Relaxed surfaces of Cs2FeO4 (Pnma)

Miller indices refer to the conventional cell with roughly a = 8.4 Å, b = 6.3 Å, c = 11.1 Å. A slab's termination, or an adsorbate's site, needn't be the most stable one. Unless it was free, the lattice is the bulk crystal's, which may come from another functional.

A (001) slab with O added as an adsorbate (Cs8Fe4O17), relaxed in r2SCAN with the first 17 atoms held:
29
Lattice="6.2736 0 0 0 8.4279 0 0 0 26.2459" pbc="T T F"
Cs 4.705 8.112 7.03
O 0.226 5.85 7.548
O 2.911 5.85 7.548
Cs 1.568 2.979 8.139
O 1.568 8.127 8.093
Fe 1.568 6.489 8.227
O 4.705 2.325 8.342
O 1.568 6.036 9.816
Fe 4.705 1.949 9.937
O 4.705 0.322 10.128
Cs 4.705 5.574 10.143
O 3.365 2.595 10.635
O 6.045 2.595 10.635
Cs 1.568 0.163 11.273
Cs 1.568 4.378 12.47
O 3.365 6.81 13.109
O 6.045 6.81 13.109
O 4.707 4.479 13.529
Cs 4.704 1.37 13.686
Fe 4.705 6.099 13.704
O 1.567 1.878 13.986
O 4.705 6.283 15.477
Fe 1.568 2.366 15.564
O 1.571 4.004 15.681
Cs 1.568 7.274 15.72
O 4.704 7.559 15.914
O 0.232 1.74 16.266
O 2.902 1.737 16.266
Cs 4.703 3.807 16.979

A (001) slab with O added as an adsorbate (Cs8Fe4O17), relaxed in r2SCAN with the first 17 atoms held:
29
Lattice="6.2736 0 0 0 8.4279 0 0 0 26.2459" pbc="T T F"
Cs 4.705 8.112 7.03
O 0.226 5.85 7.548
O 2.911 5.85 7.548
Cs 1.568 2.979 8.139
O 1.568 8.127 8.093
Fe 1.568 6.489 8.227
O 4.705 2.325 8.342
O 1.568 6.036 9.816
Fe 4.705 1.949 9.937
O 4.705 0.322 10.128
Cs 4.705 5.574 10.143
O 3.365 2.595 10.635
O 6.045 2.595 10.635
Cs 1.568 0.163 11.273
Cs 1.568 4.378 12.47
O 3.365 6.81 13.109
O 6.045 6.81 13.109
Cs 4.696 1.357 13.629
O 4.705 4.531 13.602
Fe 4.705 6.157 13.806
O 1.551 1.854 13.965
O 4.704 6.528 15.399
Fe 1.557 2.163 15.581
O 1.55 3.937 15.66
Cs 1.568 7.146 15.681
O 0.191 1.574 16.235
O 2.931 1.579 16.223
Cs 4.696 3.956 16.897
O 1.557 4.384 16.951

A (001) slab with O added as an adsorbate (Cs8Fe4O17), relaxed in r2SCAN with the first 17 atoms held:
29
Lattice="6.2736 0 0 0 8.4279 0 0 0 26.2459" pbc="T T F"
Cs 4.705 8.112 7.03
O 0.226 5.85 7.548
O 2.911 5.85 7.548
Cs 1.568 2.979 8.139
O 1.568 8.127 8.093
Fe 1.568 6.489 8.227
O 4.705 2.325 8.342
O 1.568 6.036 9.816
Fe 4.705 1.949 9.937
O 4.705 0.322 10.128
Cs 4.705 5.574 10.143
O 3.365 2.595 10.635
O 6.045 2.595 10.635
Cs 1.568 0.163 11.273
Cs 1.568 4.378 12.47
O 3.365 6.81 13.109
O 6.045 6.81 13.109
Cs 4.727 1.35 13.527
O 4.705 4.529 13.59
Fe 4.704 6.154 13.803
O 1.662 1.815 13.928
O 4.702 6.513 15.4
Fe 1.476 2.291 15.496
O 1.564 3.918 15.698
Cs 1.542 7.136 15.689
O 0.131 1.6 16.107
O 2.923 1.463 16.211
Cs 4.68 3.894 16.822
O 2.98 1.495 17.541

A (001) slab with Cl added as an adsorbate (ClCs8Fe4O16, net moment 0.4 μB), relaxed in r2SCAN with the first 17 atoms held:
29
Lattice="6.2736 0 0 0 8.4279 0 0 0 26.2459" pbc="T T F"
Cs 4.705 8.112 7.03
O 0.226 5.85 7.548
O 2.911 5.85 7.548
Cs 1.568 2.979 8.139
O 1.568 8.127 8.093
Fe 1.568 6.489 8.227
O 4.705 2.325 8.342
O 1.568 6.036 9.816
Fe 4.705 1.949 9.937
O 4.705 0.322 10.128
Cs 4.705 5.574 10.143
O 3.365 2.595 10.635
O 6.045 2.595 10.635
Cs 1.568 0.163 11.273
Cs 1.568 4.378 12.47
O 3.365 6.81 13.109
O 6.045 6.81 13.109
O 4.706 4.519 13.122
Cs 4.712 1.335 13.622
Fe 4.705 6.053 13.674
O 1.592 1.835 13.869
O 4.708 6.023 15.286
Fe 1.586 2.237 15.462
O 1.579 3.857 15.626
O 0.249 1.597 16.121
O 2.917 1.595 16.129
Cs 1.579 7.077 16.243
Cs 4.73 3.737 17.224
Cl 4.718 7.024 17.983

A (001) slab with Cl added as an adsorbate (ClCs8Fe4O16, net moment 0.1 μB), relaxed in r2SCAN with the first 17 atoms held:
29
Lattice="6.2736 0 0 0 8.4279 0 0 0 26.2459" pbc="T T F"
Cs 4.705 8.112 7.03
O 0.226 5.85 7.548
O 2.911 5.85 7.548
Cs 1.568 2.979 8.139
O 1.568 8.127 8.093
Fe 1.568 6.489 8.227
O 4.705 2.325 8.342
O 1.568 6.036 9.816
Fe 4.705 1.949 9.937
O 4.705 0.322 10.128
Cs 4.705 5.574 10.143
O 3.365 2.595 10.635
O 6.045 2.595 10.635
Cs 1.568 0.163 11.273
Cs 1.568 4.378 12.47
O 3.365 6.81 13.109
O 6.045 6.81 13.109
O 4.704 4.535 13.416
Cs 4.691 1.313 13.637
Fe 4.705 6.13 13.759
O 1.546 1.841 13.87
O 4.71 6.379 15.349
Fe 1.547 2.204 15.468
O 1.572 3.818 15.668
O 2.871 1.54 16.127
O 0.207 1.568 16.122
Cs 1.498 7.176 16.833
Cs 4.649 3.815 17.016
Cl 4.636 6.803 18.424

A (001) slab with Cl added as an adsorbate (ClCs8Fe4O16, net moment 0.9 μB), relaxed in r2SCAN with the first 17 atoms held:
29
Lattice="6.2736 0 0 0 8.4279 0 0 0 26.2459" pbc="T T F"
Cs 4.705 8.112 7.03
O 0.226 5.85 7.548
O 2.911 5.85 7.548
Cs 1.568 2.979 8.139
O 1.568 8.127 8.093
Fe 1.568 6.489 8.227
O 4.705 2.325 8.342
O 1.568 6.036 9.816
Fe 4.705 1.949 9.937
O 4.705 0.322 10.128
Cs 4.705 5.574 10.143
O 3.365 2.595 10.635
O 6.045 2.595 10.635
Cs 1.568 0.163 11.273
Cs 1.568 4.378 12.47
O 3.365 6.81 13.109
O 6.045 6.81 13.109
O 4.706 4.522 13.511
Cs 4.707 1.353 13.587
Fe 4.705 6.136 13.788
O 1.572 1.826 13.899
O 4.706 6.457 15.387
Fe 1.571 2.243 15.485
O 1.572 3.87 15.582
Cs 1.568 7.087 15.764
O 0.236 1.624 16.144
O 2.904 1.622 16.146
Cs 4.709 3.944 17.083
Cl 1.573 4.672 18.126
